Relaxed point defects in GaAlCu2O4 (C2/c)

Each is one defect in a periodic cell, named by the atoms that it adds and removes. Nearby atoms may have rearranged, and its site needn't be the most stable one. Unless it was free, the lattice is the bulk crystal's, which may come from another functional.

Ga in place of one O atom (Al12Cu24Ga13O47, charge +1), loosely relaxed in r2SCAN:
96
Lattice="2.8558 0 -9.6427 5.923 8.7288 0.0085 5.923 -8.7288 0.0085" pbc="T T T"
O 9.594 -6.5 -9.004
O 9.597 -0.679 -9.008
O 9.559 5.144 -9.017
O 9.579 -3.686 -8.916
O 3.669 -0.789 -8.923
O 9.622 2.128 -8.935
Cu 5.523 2.114 -8.669
Cu 5.416 -3.62 -8.557
Al 8.381 -5.08 -8.483
Cu 11.37 -0.719 -8.471
Al 8.434 0.707 -8.454
Ga 8.421 3.642 -8.46
Ga 8.429 -7.997 -8.421
Cu 11.347 -3.67 -8.355
Ga 8.408 -2.156 -8.447
Cu 5.453 -0.74 -8.425
Cu 11.408 2.205 -8.398
Al 8.387 6.525 -8.444
O 7.175 -3.668 -8.03
O 7.273 2.124 -7.954
O 13.141 -0.776 -7.939
O 7.225 -0.664 -7.882
O 7.214 5.116 -7.869
O 7.282 -6.45 -7.82
O 8.925 0.655 -6.601
O 8.939 3.703 -6.554
O 8.866 6.49 -6.592
O 8.88 -2.079 -6.546
O 2.947 0.743 -6.5
Ga 5.215 2.716 -6.381
Ga 7.489 -3.667 -6.097
Cu 4.707 -2.187 -6.052
Cu 10.689 0.69 -6.062
Al 7.668 -6.562 -5.981
Cu 9.553 -4.511 -6.05
Cu 10.646 -2.17 -6.002
Al 7.711 -0.72 -6.031
Ga 7.922 2.151 -5.983
Cu 10.668 3.614 -5.989
Al 7.72 5.093 -6.027
Ga 7.672 7.964 -6.021
Cu 4.729 0.448 -5.929
O 6.49 -2.132 -5.545
O 6.561 0.668 -5.46
O 12.441 0.752 -5.509
O 6.672 3.613 -5.521
O 6.5 6.464 -5.467
O 6.473 -5.19 -5.418
O 8.177 -6.506 -4.161
O 8.175 -0.702 -4.176
O 8.18 5.142 -4.169
O 2.244 -0.796 -4.107
O 8.224 2.093 -4.064
O 8.145 -3.684 -4.039
Cu 4.048 2.201 -3.688
Ga 6.996 -8.013 -3.595
Al 6.992 -5.112 -3.582
Cu 4.023 -3.632 -3.625
Cu 9.938 -3.631 -3.592
Ga 6.993 -2.178 -3.602
Cu 4.027 -0.762 -3.597
Cu 9.945 -0.741 -3.627
Al 7.005 0.696 -3.606
Ga 7.025 3.634 -3.601
Al 6.979 6.516 -3.614
Cu 9.982 2.148 -3.532
O 5.823 2.124 -3.15
O 5.799 -3.693 -3.12
O 11.724 -0.79 -3.115
O 5.804 -0.686 -3.065
O 5.798 5.119 -3.075
O 5.829 -6.518 -3.036
O 7.456 0.668 -1.762
O 7.439 6.487 -1.764
O 7.452 -5.146 -1.738
O 7.449 -2.131 -1.679
O 1.539 0.758 -1.684
O 7.454 3.684 -1.692
Al 6.269 -6.545 -1.199
Ga 6.267 -3.641 -1.207
Cu 3.296 -2.195 -1.236
Cu 9.224 -2.169 -1.176
Al 6.269 -0.719 -1.209
Cu 3.319 0.704 -1.19
Cu 9.229 0.717 -1.206
Ga 6.282 2.165 -1.212
Cu 3.305 3.624 -1.229
Cu 9.233 3.626 -1.182
Al 6.251 5.099 -1.22
Ga 6.263 7.981 -1.195
O 5.085 -5.145 -0.663
O 5.079 -2.129 -0.726
O 5.092 0.679 -0.657
O 11.008 0.772 -0.689
O 5.082 3.67 -0.735
O 5.071 6.494 -0.653

Ga in place of one O atom (Al12Cu24Ga13O47, charge +3), loosely relaxed in r2SCAN:
96
Lattice="2.8558 0 -9.6427 5.923 8.7288 0.0085 5.923 -8.7288 0.0085" pbc="T T T"
O 9.582 -6.539 -8.988
O 3.685 -0.788 -8.966
O 9.6 -0.685 -8.99
O 9.6 5.133 -8.998
O 9.601 -3.703 -8.911
O 9.606 2.13 -8.909
Cu 5.557 -0.865 -8.682
Ga 8.319 -7.994 -8.592
Cu 5.454 -3.675 -8.487
Cu 11.386 -0.707 -8.467
Cu 5.437 2.147 -8.455
Al 8.414 6.497 -8.463
Al 8.425 -5.107 -8.434
Cu 11.38 -3.622 -8.42
Ga 8.433 -2.183 -8.432
Al 8.425 0.709 -8.432
Cu 11.392 2.137 -8.382
Ga 8.405 3.632 -8.438
O 7.226 -3.708 -7.938
O 7.229 -0.696 -7.887
O 13.193 -0.75 -7.928
O 7.215 2.114 -7.941
O 7.224 5.143 -7.88
O 7.278 -6.56 -7.82
Ga 4.524 0.069 -6.778
O 8.858 -5.162 -6.565
O 8.9 0.666 -6.581
O 8.874 6.492 -6.594
O 8.872 -2.136 -6.51
O 8.86 3.684 -6.517
Cu 10.708 0.715 -6.096
Cu 4.714 3.744 -6.077
Al 7.561 -6.379 -5.978
Ga 7.686 -3.607 -6.017
Cu 4.722 -2.288 -6.028
Cu 10.637 -2.195 -5.987
Al 7.717 -0.714 -6.016
Ga 7.724 2.158 -6.023
Cu 10.615 3.666 -5.985
Al 7.672 5.066 -6.029
Ga 7.59 7.886 -6.019
O 12.554 0.787 -5.604
O 6.491 -2.117 -5.535
O 6.527 0.673 -5.472
O 6.487 3.667 -5.539
O 6.484 6.453 -5.468
O 6.448 -5.063 -5.445
Cu 4.796 1.526 -5.122
O 8.134 -6.465 -4.177
O 2.26 -0.773 -4.163
O 8.172 -0.689 -4.17
O 8.159 5.131 -4.186
O 8.153 -3.677 -4.098
O 8.153 2.13 -4.092
Cu 9.954 -0.732 -3.665
Ga 7.002 -7.986 -3.623
Al 6.945 -5.067 -3.592
Cu 4 -3.657 -3.634
Cu 9.934 -3.613 -3.566
Ga 6.977 -2.165 -3.597
Cu 4.035 -0.702 -3.629
Al 7.023 0.696 -3.582
Cu 9.94 2.177 -3.586
Ga 6.977 3.643 -3.603
Al 6.985 6.509 -3.617
Cu 3.864 2.384 -3.275
O 11.744 -0.774 -3.175
O 5.8 -6.5 -3.078
O 5.774 -3.672 -3.109
O 5.795 -0.669 -3.059
O 5.758 2.142 -3.121
O 5.793 5.136 -3.055
O 7.445 -5.133 -1.752
O 7.437 0.682 -1.753
O 7.461 6.493 -1.776
O 7.442 -2.131 -1.681
O 1.536 0.771 -1.71
O 7.451 3.679 -1.687
Cu 9.212 0.728 -1.258
Ga 6.258 7.971 -1.272
Al 6.271 -6.528 -1.235
Ga 6.255 -3.641 -1.192
Cu 3.307 -2.21 -1.241
Cu 9.226 -2.174 -1.176
Al 6.26 -0.715 -1.196
Cu 3.314 0.723 -1.19
Ga 6.277 2.171 -1.183
Cu 9.234 3.613 -1.169
Cu 3.282 3.69 -1.174
Al 6.267 5.094 -1.209
O 11 0.766 -0.784
O 5.072 -2.137 -0.703
O 5.075 3.686 -0.706
O 5.088 6.506 -0.655
O 5.087 -5.163 -0.628
O 5.079 0.678 -0.636

Ga in place of one O atom (Al12Cu24Ga13O47, charge -1), loosely relaxed in r2SCAN:
96
Lattice="2.8558 0 -9.6427 5.923 8.7288 0.0085 5.923 -8.7288 0.0085" pbc="T T T"
O 9.604 -6.367 -9.051
O 3.703 -0.915 -8.976
O 9.612 -0.683 -8.989
O 9.575 5.103 -8.975
O 9.573 -3.674 -8.888
O 9.619 2.127 -8.919
Cu 5.533 2.532 -8.718
Cu 5.527 -0.995 -8.569
Cu 11.411 -0.718 -8.475
Al 8.369 -5.124 -8.411
Cu 5.431 -3.664 -8.443
Cu 11.36 -3.609 -8.379
Ga 8.428 -2.174 -8.415
Al 8.443 0.71 -8.433
Cu 11.421 2.127 -8.42
Ga 8.424 3.64 -8.419
Al 8.373 6.524 -8.415
Ga 3.052 0.734 -8.077
O 7.248 2.127 -7.953
O 7.215 -3.683 -7.912
O 13.158 -0.817 -7.916
O 7.256 -0.689 -7.869
O 7.212 5.115 -7.852
O 7.244 -6.509 -7.808
Cu 5.443 0.879 -7.11
O 8.91 0.675 -6.605
O 8.882 6.453 -6.57
O 8.833 -5.174 -6.532
O 8.889 -2.138 -6.484
O 8.861 3.688 -6.491
Al 7.51 -6.465 -5.991
Ga 7.693 -3.631 -5.996
Cu 10.669 -2.174 -5.979
Cu 4.721 -2.11 -6.037
Al 7.741 -0.711 -5.985
Cu 10.639 0.742 -6.016
Ga 7.75 2.178 -5.975
Cu 4.712 3.464 -6.04
Cu 10.617 3.69 -5.961
Al 7.67 5.116 -6
Ga 7.681 8.049 -6.028
Ga 3.899 0.608 -5.574
O 6.514 -2.107 -5.524
O 12.377 0.815 -5.461
O 6.502 3.668 -5.522
O 6.446 -5.068 -5.42
O 6.665 0.686 -5.446
O 6.508 6.512 -5.442
O 8.075 -6.456 -4.138
O 8.132 -3.68 -4.076
O 8.17 -0.707 -4.123
O 8.124 5.129 -4.148
O 2.148 -0.829 -3.951
O 8.171 2.153 -4.042
Al 6.929 -5.08 -3.569
Cu 9.909 -3.661 -3.553
Cu 3.971 -3.609 -3.605
Ga 6.954 -2.166 -3.591
Cu 9.913 -0.748 -3.563
Al 6.981 0.712 -3.601
Cu 3.973 2.193 -3.625
Ga 6.951 3.641 -3.598
Al 6.931 6.52 -3.571
Ga 6.959 -8.003 -3.548
Cu 3.975 -0.764 -3.493
Cu 9.93 2.198 -3.518
O 5.757 -3.664 -3.101
O 11.671 -0.786 -3.066
O 5.786 2.128 -3.1
O 5.773 -6.484 -3.015
O 5.8 -0.683 -3.016
O 5.762 5.123 -3.038
O 7.417 -5.114 -1.748
O 7.434 -2.145 -1.662
O 7.459 0.677 -1.74
O 1.516 0.789 -1.656
O 7.428 3.691 -1.673
O 7.405 6.473 -1.724
Cu 3.295 3.654 -1.278
Al 6.205 -6.544 -1.167
Ga 6.239 -3.642 -1.174
Cu 3.277 -2.178 -1.23
Al 6.273 -0.714 -1.187
Cu 3.302 0.727 -1.16
Cu 9.237 0.728 -1.151
Ga 6.271 2.167 -1.194
Cu 9.199 3.661 -1.156
Al 6.244 5.098 -1.18
Ga 6.191 8.004 -1.157
Cu 9.205 -2.206 -1.139
O 5.066 -2.122 -0.69
O 11.015 0.781 -0.677
O 5.067 3.667 -0.705
O 5.038 -5.105 -0.625
O 5.088 0.675 -0.625
O 5.045 6.451 -0.623

Ga in place of one O atom (Al12Cu24Ga13O47, charge -3), loosely relaxed in r2SCAN:
96
Lattice="2.8558 0 -9.6427 5.923 8.7288 0.0085 5.923 -8.7288 0.0085" pbc="T T T"
O 9.592 -6.371 -9.037
O 3.678 -0.925 -9
O 9.626 -0.68 -9.005
O 9.562 5.089 -8.998
O 9.559 -3.662 -8.903
O 9.631 2.124 -8.934
Cu 5.532 -1.038 -8.609
Cu 5.518 2.453 -8.638
Cu 5.422 -3.644 -8.491
Cu 11.417 -0.733 -8.462
Al 8.351 -5.104 -8.388
Cu 11.347 -3.656 -8.424
Ga 8.427 -2.165 -8.418
Al 8.464 0.71 -8.433
Cu 11.425 2.153 -8.4
Ga 8.421 3.631 -8.427
Al 8.359 6.505 -8.405
Ga 3.181 0.733 -7.983
O 7.277 2.113 -7.961
O 7.187 -3.629 -7.946
O 13.147 -0.852 -7.899
O 7.288 -0.675 -7.88
O 7.181 5.062 -7.882
O 7.229 -6.461 -7.786
Cu 5.488 0.719 -7.054
O 8.8 -5.027 -6.553
O 8.954 0.68 -6.604
O 8.85 6.344 -6.609
O 8.912 -2.11 -6.496
O 8.878 3.66 -6.504
Al 7.639 -6.447 -5.973
Ga 7.664 -3.606 -5.998
Cu 10.685 -2.125 -5.993
Cu 4.688 -1.586 -6.04
Al 7.776 -0.712 -5.979
Cu 10.704 0.746 -6.032
Ga 7.757 2.182 -5.98
Cu 4.698 2.98 -6.029
Cu 10.634 3.633 -5.97
Al 7.657 5.092 -6.016
Ga 7.789 7.997 -6.023
Ga 3.841 0.706 -5.621
O 6.547 -2.096 -5.524
O 12.447 0.813 -5.47
O 6.513 3.662 -5.528
O 6.449 -5.078 -5.405
O 6.72 0.687 -5.436
O 6.507 6.5 -5.433
O 8.184 -0.7 -4.105
O 8.113 5.127 -4.144
O 8.038 -6.414 -4.046
O 8.115 -3.667 -4.048
O 8.176 2.159 -4.032
O 2.137 -0.83 -3.923
Ga 6.967 -7.99 -3.556
Al 6.903 -5.069 -3.558
Cu 3.953 -3.599 -3.598
Ga 6.94 -2.158 -3.609
Cu 3.991 -0.737 -3.551
Al 6.992 0.717 -3.599
Cu 3.973 2.194 -3.616
Ga 6.932 3.64 -3.619
Al 6.923 6.523 -3.576
Cu 9.888 -3.667 -3.527
Cu 9.915 -0.749 -3.549
Cu 9.919 2.209 -3.497
O 5.735 -3.652 -3.096
O 11.666 -0.785 -3.065
O 5.8 2.123 -3.088
O 5.749 -6.477 -2.997
O 5.811 -0.668 -3.017
O 5.749 5.121 -3.041
O 7.382 -5.104 -1.726
O 7.418 -2.142 -1.668
O 7.459 0.678 -1.736
O 7.418 3.696 -1.683
O 7.386 6.465 -1.731
O 1.502 0.792 -1.646
Cu 3.267 -2.155 -1.255
Cu 3.269 3.609 -1.266
Al 6.189 -6.543 -1.152
Ga 6.218 -3.637 -1.171
Al 6.269 -0.71 -1.194
Cu 3.3 0.728 -1.174
Cu 9.228 0.73 -1.16
Ga 6.269 2.169 -1.199
Cu 9.188 3.666 -1.154
Al 6.226 5.095 -1.187
Ga 6.169 8.009 -1.155
Cu 9.187 -2.22 -1.148
O 5.06 -2.107 -0.702
O 10.994 0.786 -0.717
O 5.058 3.654 -0.713
O 5.022 -5.1 -0.614
O 5.092 0.676 -0.628
O 5.025 6.439 -0.63

Ga in place of one O atom (Al12Cu24Ga13O47, charge +2, atomic moments summing to 0.8 μB), loosely relaxed in r2SCAN:
96
Lattice="2.8558 0 -9.6427 5.923 8.7288 0.0085 5.923 -8.7288 0.0085" pbc="T T T"
O 9.6 -6.497 -9.014
O 9.617 -0.694 -9.006
O 9.581 5.128 -9.001
O 9.584 -3.712 -8.927
O 3.687 -0.793 -8.919
O 9.64 2.12 -8.922
Al 8.38 -5.098 -8.581
Cu 5.512 2.106 -8.605
Cu 5.438 -3.665 -8.543
Ga 8.435 -2.166 -8.459
Cu 11.389 -0.716 -8.464
Al 8.447 0.697 -8.451
Ga 8.446 -8.009 -8.429
Cu 11.365 -3.676 -8.389
Cu 5.475 -0.762 -8.432
Cu 11.428 2.224 -8.377
Ga 8.427 3.63 -8.446
Al 8.403 6.515 -8.439
O 7.22 -3.715 -8.014
O 7.27 2.102 -7.966
O 13.161 -0.769 -7.935
O 7.246 -0.7 -7.883
O 7.216 5.116 -7.873
O 7.328 -6.417 -7.795
O 8.908 0.65 -6.596
O 8.867 6.476 -6.592
O 8.891 -2.128 -6.532
O 2.955 0.76 -6.499
O 8.9 3.675 -6.53
Ga 4.98 2.947 -6.406
Ga 7.365 -3.651 -6.117
Al 7.622 -6.642 -5.968
Cu 4.692 -2.159 -6.041
Cu 10.702 -1.982 -6.045
Al 7.714 -0.72 -6.031
Cu 4.747 0.585 -5.964
Cu 10.662 0.693 -6.04
Ga 7.803 2.137 -6.011
Cu 10.646 3.574 -5.989
Al 7.697 5.078 -6.029
Ga 7.7 7.944 -6.017
Cu 9.591 -4.079 -5.798
O 6.498 -5.21 -5.46
O 6.474 -2.114 -5.546
O 6.546 0.65 -5.463
O 12.423 0.713 -5.509
O 6.568 3.622 -5.542
O 6.514 6.479 -5.463
O 8.174 -6.518 -4.186
O 8.179 -0.711 -4.183
O 8.161 5.116 -4.179
O 8.161 -3.698 -4.091
O 2.257 -0.803 -4.106
O 8.198 2.101 -4.09
Cu 4.017 -3.664 -3.651
Cu 4.033 2.162 -3.664
Ga 6.996 -8.039 -3.591
Al 7 -5.13 -3.594
Ga 6.996 -2.175 -3.604
Cu 4.037 -0.76 -3.593
Cu 9.948 -0.746 -3.621
Al 7.005 0.695 -3.609
Cu 9.97 2.153 -3.568
Ga 6.992 3.622 -3.608
Al 6.986 6.505 -3.605
Cu 9.914 -3.609 -3.432
O 5.81 -3.705 -3.156
O 5.829 -6.531 -3.065
O 11.728 -0.801 -3.107
O 5.813 -0.696 -3.063
O 5.808 2.111 -3.141
O 5.799 5.12 -3.048
O 7.465 -5.157 -1.76
O 7.468 0.661 -1.765
O 7.459 6.478 -1.757
O 7.467 -2.146 -1.691
O 1.548 0.753 -1.689
O 7.455 3.669 -1.695
Al 6.278 -6.563 -1.229
Ga 6.282 -3.648 -1.24
Cu 3.315 -2.205 -1.237
Cu 9.243 -2.188 -1.174
Al 6.283 -0.724 -1.213
Cu 3.329 0.7 -1.185
Cu 9.24 0.711 -1.21
Ga 6.29 2.155 -1.206
Cu 3.315 3.612 -1.226
Cu 9.233 3.614 -1.214
Al 6.272 5.087 -1.204
Ga 6.278 7.965 -1.193
O 5.089 -5.159 -0.715
O 5.1 -2.15 -0.729
O 11.02 0.768 -0.689
O 5.09 3.66 -0.719
O 5.104 0.664 -0.65
O 5.087 6.486 -0.64

Ga in place of one O atom (Al12Cu24Ga13O47, charge -2, atomic moments summing to 0.7 μB), loosely relaxed in r2SCAN:
96
Lattice="2.8558 0 -9.6427 5.923 8.7288 0.0085 5.923 -8.7288 0.0085" pbc="T T T"
O 9.592 -6.371 -9.051
O 3.684 -0.911 -8.977
O 9.608 -0.682 -8.998
O 9.563 5.1 -8.985
O 9.56 -3.671 -8.897
O 9.618 2.126 -8.926
Cu 5.532 2.521 -8.718
Cu 5.523 -0.995 -8.555
Cu 5.421 -3.649 -8.453
Cu 11.397 -0.736 -8.463
Al 8.35 -5.121 -8.406
Cu 11.347 -3.629 -8.397
Ga 8.423 -2.172 -8.416
Al 8.448 0.709 -8.433
Cu 11.418 2.141 -8.409
Ga 8.419 3.635 -8.423
Al 8.353 6.518 -8.412
Ga 3.225 0.746 -7.99
O 7.257 2.115 -7.951
O 7.202 -3.658 -7.925
O 13.122 -0.865 -7.901
O 7.271 -0.687 -7.867
O 7.193 5.081 -7.864
O 7.224 -6.473 -7.795
Cu 5.504 0.883 -7.075
O 8.935 0.674 -6.604
O 8.861 6.396 -6.593
O 8.82 -5.112 -6.546
O 8.901 -2.131 -6.487
O 8.873 3.676 -6.498
Al 7.571 -6.46 -5.987
Ga 7.682 -3.623 -5.999
Cu 10.678 -2.159 -5.98
Cu 4.703 -1.948 -6.026
Al 7.76 -0.714 -5.982
Cu 10.679 0.728 -6.035
Ga 7.779 2.178 -5.966
Cu 4.711 3.278 -6.036
Cu 10.631 3.679 -5.978
Al 7.661 5.102 -6.007
Ga 7.722 8.027 -6.044
Ga 3.904 0.608 -5.588
O 6.533 -2.099 -5.521
O 12.419 0.809 -5.472
O 6.518 3.653 -5.519
O 6.451 -5.07 -5.416
O 6.695 0.688 -5.441
O 6.509 6.501 -5.434
O 8.058 -6.435 -4.102
O 8.126 -3.673 -4.066
O 8.176 -0.702 -4.113
O 8.12 5.128 -4.145
O 8.176 2.154 -4.03
O 2.143 -0.826 -3.939
Ga 6.967 -7.996 -3.554
Al 6.919 -5.076 -3.567
Cu 3.966 -3.599 -3.609
Ga 6.951 -2.162 -3.596
Cu 9.916 -0.743 -3.558
Al 6.983 0.714 -3.597
Cu 3.982 2.186 -3.649
Ga 6.945 3.642 -3.602
Al 6.928 6.526 -3.572
Cu 9.902 -3.665 -3.546
Cu 3.98 -0.765 -3.508
Cu 9.928 2.201 -3.507
O 5.748 -3.657 -3.102
O 11.67 -0.784 -3.069
O 5.794 2.127 -3.097
O 5.765 -6.479 -3.015
O 5.804 -0.678 -3.017
O 5.757 5.123 -3.039
O 7.4 -5.109 -1.741
O 7.422 -2.143 -1.663
O 7.449 0.677 -1.737
O 1.507 0.792 -1.651
O 7.419 3.695 -1.673
O 7.393 6.476 -1.721
Cu 3.284 3.642 -1.281
Al 6.187 -6.546 -1.166
Ga 6.226 -3.64 -1.175
Cu 3.265 -2.162 -1.227
Al 6.263 -0.713 -1.191
Cu 3.295 0.729 -1.165
Cu 9.223 0.729 -1.169
Ga 6.262 2.168 -1.197
Al 6.234 5.101 -1.182
Ga 6.171 8.013 -1.152
Cu 9.192 -2.208 -1.14
Cu 9.188 3.664 -1.15
O 5.059 -2.116 -0.695
O 10.991 0.786 -0.733
O 5.06 3.663 -0.709
O 5.026 -5.1 -0.626
O 5.082 0.676 -0.626
O 5.032 6.448 -0.627

Ga in place of one Cu atom (Al12Cu23Ga13O48, charge +2), loosely relaxed in r2SCAN:
96
Lattice="2.8558 0 -9.6427 5.923 8.7288 0.0085 5.923 -8.7288 0.0085" pbc="T T T"
O 9.618 -6.514 -8.977
O 9.605 -0.687 -8.981
O 9.602 5.135 -8.989
O 9.616 -3.7 -8.917
O 3.687 -0.775 -8.923
O 9.593 2.126 -8.899
Ga 8.404 -8.004 -8.457
Cu 5.459 -3.653 -8.465
Al 8.419 -5.11 -8.444
Cu 11.39 -3.61 -8.415
Ga 8.425 -2.184 -8.433
Cu 5.472 -0.764 -8.443
Cu 11.384 -0.716 -8.438
Al 8.421 0.699 -8.427
Cu 5.452 2.152 -8.428
Cu 11.385 2.177 -8.396
Ga 8.423 3.649 -8.433
Al 8.428 6.528 -8.431
O 7.254 -6.513 -7.868
O 7.242 -3.703 -7.94
O 13.172 -0.769 -7.917
O 7.23 -0.688 -7.869
O 7.222 2.123 -7.922
O 7.233 5.135 -7.871
O 8.907 -5.145 -6.577
O 8.877 0.663 -6.564
O 8.892 6.495 -6.578
O 8.892 -2.145 -6.507
O 3.037 0.778 -6.495
O 8.897 3.692 -6.507
Cu 4.753 3.717 -6.065
Al 7.669 -6.53 -6.028
Ga 7.695 -3.643 -6.02
Cu 4.741 -2.251 -6.05
Cu 10.67 -2.193 -5.993
Al 7.699 -0.738 -6.031
Cu 10.671 0.706 -6.038
Ga 4.763 1.27 -6.003
Ga 7.783 2.179 -6.009
Cu 10.68 3.641 -5.996
Al 7.716 5.108 -6.022
Ga 7.71 7.965 -6.01
O 6.533 -5.144 -5.463
O 6.514 -2.136 -5.535
O 6.452 0.686 -5.477
O 12.469 0.762 -5.539
O 6.52 3.674 -5.539
O 6.519 6.483 -5.46
O 8.194 -6.509 -4.184
O 8.153 -0.666 -4.187
O 8.172 5.126 -4.171
O 8.184 -3.69 -4.1
O 2.262 -0.787 -4.106
O 8.167 2.118 -4.098
Ga 6.989 -8.007 -3.611
Al 6.994 -5.105 -3.609
Cu 4.027 -3.651 -3.636
Cu 9.954 -3.613 -3.573
Ga 6.985 -2.177 -3.608
Cu 4.027 -0.764 -3.555
Cu 9.942 -0.716 -3.645
Al 6.997 0.703 -3.585
Cu 4.029 2.173 -3.647
Cu 9.961 2.174 -3.582
Ga 7.002 3.645 -3.598
Al 6.99 6.521 -3.605
O 5.824 -6.508 -3.067
O 5.811 -3.693 -3.124
O 11.726 -0.786 -3.123
O 5.794 2.122 -3.136
O 5.804 5.126 -3.052
O 5.803 -0.68 -3.048
O 7.473 -5.149 -1.761
O 7.455 0.679 -1.75
O 7.461 6.488 -1.759
O 7.466 -2.134 -1.689
O 1.55 0.769 -1.697
O 7.457 3.671 -1.684
Al 6.285 -6.54 -1.213
Ga 6.28 -3.652 -1.203
Cu 3.314 -2.207 -1.22
Cu 9.245 -2.173 -1.171
Al 6.278 -0.723 -1.19
Cu 3.321 0.703 -1.179
Cu 9.237 0.726 -1.22
Ga 6.28 2.166 -1.183
Cu 3.317 3.64 -1.235
Cu 9.246 3.615 -1.173
Al 6.278 5.1 -1.196
Ga 6.28 7.98 -1.206
O 5.095 -2.143 -0.707
O 11.024 0.774 -0.714
O 5.086 3.676 -0.711
O 5.107 -5.156 -0.642
O 5.089 0.674 -0.634
O 5.094 6.496 -0.636

Ga in place of one Cu atom (Al12Cu23Ga13O48, charge +1, atomic moments summing to 0.9 μB), loosely relaxed in r2SCAN:
96
Lattice="2.8558 0 -9.6427 5.923 8.7288 0.0085 5.923 -8.7288 0.0085" pbc="T T T"
O 9.6 -6.509 -8.983
O 9.598 -0.687 -8.987
O 9.598 5.134 -8.992
O 9.608 -3.696 -8.915
O 3.681 -0.779 -8.922
O 9.596 2.126 -8.915
Cu 5.452 -3.643 -8.467
Ga 8.395 -8.005 -8.445
Al 8.412 -5.107 -8.438
Cu 11.386 -3.621 -8.406
Ga 8.419 -2.18 -8.432
Cu 5.466 -0.745 -8.429
Cu 11.374 -0.733 -8.45
Al 8.421 0.704 -8.43
Cu 5.448 2.16 -8.428
Cu 11.38 2.183 -8.408
Ga 8.421 3.644 -8.433
Al 8.422 6.525 -8.431
O 7.235 -6.504 -7.875
O 7.232 -3.689 -7.948
O 13.156 -0.789 -7.932
O 7.232 -0.683 -7.868
O 7.238 2.126 -7.931
O 7.236 5.131 -7.87
O 8.876 -5.132 -6.582
O 8.891 0.664 -6.576
O 8.891 6.493 -6.579
O 8.89 -2.142 -6.507
O 2.966 0.755 -6.515
O 8.902 3.688 -6.511
Ga 4.78 1.274 -6.068
Cu 4.747 3.717 -6.053
Al 7.668 -6.535 -6.028
Ga 7.693 -3.647 -6.022
Cu 4.742 -2.241 -6.049
Cu 10.671 -2.199 -5.992
Al 7.709 -0.73 -6.021
Cu 10.668 0.706 -6.036
Ga 7.77 2.174 -6.008
Cu 10.677 3.638 -5.993
Al 7.72 5.104 -6.018
Ga 7.702 7.973 -6.015
O 6.524 -5.145 -5.457
O 6.517 -2.138 -5.532
O 6.52 0.663 -5.458
O 12.447 0.764 -5.523
O 6.545 3.691 -5.529
O 6.524 6.487 -5.458
O 8.181 -6.509 -4.18
O 8.175 -0.689 -4.168
O 8.183 5.139 -4.163
O 8.182 -3.695 -4.099
O 2.262 -0.783 -4.103
O 8.184 2.122 -4.09
Cu 4.039 2.171 -3.672
Ga 6.994 -8.003 -3.607
Al 6.996 -5.111 -3.607
Cu 4.034 -3.641 -3.63
Cu 9.959 -3.623 -3.586
Ga 6.992 -2.181 -3.606
Cu 4.031 -0.755 -3.557
Cu 9.954 -0.729 -3.627
Al 7.008 0.7 -3.595
Cu 9.967 2.174 -3.571
Ga 7.007 3.645 -3.604
Al 6.997 6.525 -3.604
O 5.823 -6.507 -3.052
O 5.816 -3.695 -3.12
O 11.736 -0.786 -3.114
O 5.81 2.123 -3.131
O 5.81 5.13 -3.053
O 5.81 -0.684 -3.05
O 7.47 -5.149 -1.755
O 7.458 0.673 -1.753
O 7.462 6.49 -1.755
O 7.463 -2.138 -1.684
O 1.546 0.77 -1.692
O 7.459 3.677 -1.684
Al 6.282 -6.54 -1.202
Ga 6.281 -3.653 -1.199
Cu 3.314 -2.203 -1.22
Cu 9.244 -2.183 -1.173
Al 6.277 -0.722 -1.195
Cu 3.321 0.709 -1.181
Cu 9.237 0.72 -1.218
Ga 6.279 2.165 -1.195
Cu 3.316 3.633 -1.229
Cu 9.244 3.622 -1.174
Al 6.277 5.1 -1.199
Ga 6.281 7.982 -1.2
O 5.095 -2.141 -0.71
O 11.021 0.77 -0.708
O 5.089 3.677 -0.714
O 5.102 -5.149 -0.642
O 5.092 0.674 -0.639
O 5.096 6.493 -0.64
